Relaxed crystal structures

Cu2ZrCl6 (P-3), relaxed in r2SCAN+D4:
{"group": "P-3", "cell": {"a": 6.328, "c": 5.966}, "sites": [["Zr", "1a", 0, 0, 0], ["Cu", "2d", "1/3", "2/3", 0.2325], ["Cl", "6g", 0.3256, 0.0136, 0.2441]]}

Ag2ZrCl6 (P-31m), relaxed in r2SCAN+D4:
{"group": "P-31m", "cell": {"a": 6.482, "c": 5.954}, "sites": [["Ag", "2c", "1/3", "2/3", 0], ["Zr", "1b", 0, 0, 0.5], ["Cl", "6k", 0.3149, 0, 0.2639]]}

Cu2ZrCl6 (R-3), relaxed in r2SCAN+D4:
{"group": "R-3", "cell": {"a": 6.335, "c": 17.879}, "sites": [["Zr", "3a", 0, 0, 0], ["Cu", "6c", 0, 0, 0.2546], ["Cl", "18f", 0.3109, 0.9873, 0.0819]]}

Cu2ZrCl6 (C2), relaxed in r2SCAN+D4:
{"group": "C2", "cell": {"a": 6.355, "b": 10.995, "c": 6.287, "beta": 111.13}, "sites": [["Zr", "2a", 0, 0, 0], ["Cu", "4c", 0.1303, 0.327, 0.3498], ["Cl", "4c", 0.7635, -0.0054, 0.2354], ["Cl", "4c", 0.2526, 0.1503, 0.2505], ["Cl", "4c", 0.2396, 0.8287, 0.2453]]}

Ga2ZrCl6 (R-3), relaxed in rVV10:
{"group": "R-3", "cell": {"a": 7.173, "c": 16.31}, "sites": [["Zr", "3a", 0, 0, 0], ["Ga", "6c", 0, 0, 0.2976], ["Cl", "18f", 0.2511, 0.937, 0.0863]]}

Cu2ZrCl6 (P-1), relaxed in r2SCAN+D4:
{"group": "P-1", "cell": {"a": 6.357, "b": 6.338, "c": 6.267, "alpha": 81.35, "beta": 110.65, "gamma": 120.1}, "sites": [["Zr", "1a", 0, 0, 0], ["Cu", "2i", 0.4507, 0.6945, 0.332], ["Cl", "2i", 0.7697, 0.0189, 0.235], ["Cl", "2i", 0.4157, 0.3269, 0.2556], ["Cl", "2i", 0.0695, 0.6814, 0.2442]]}
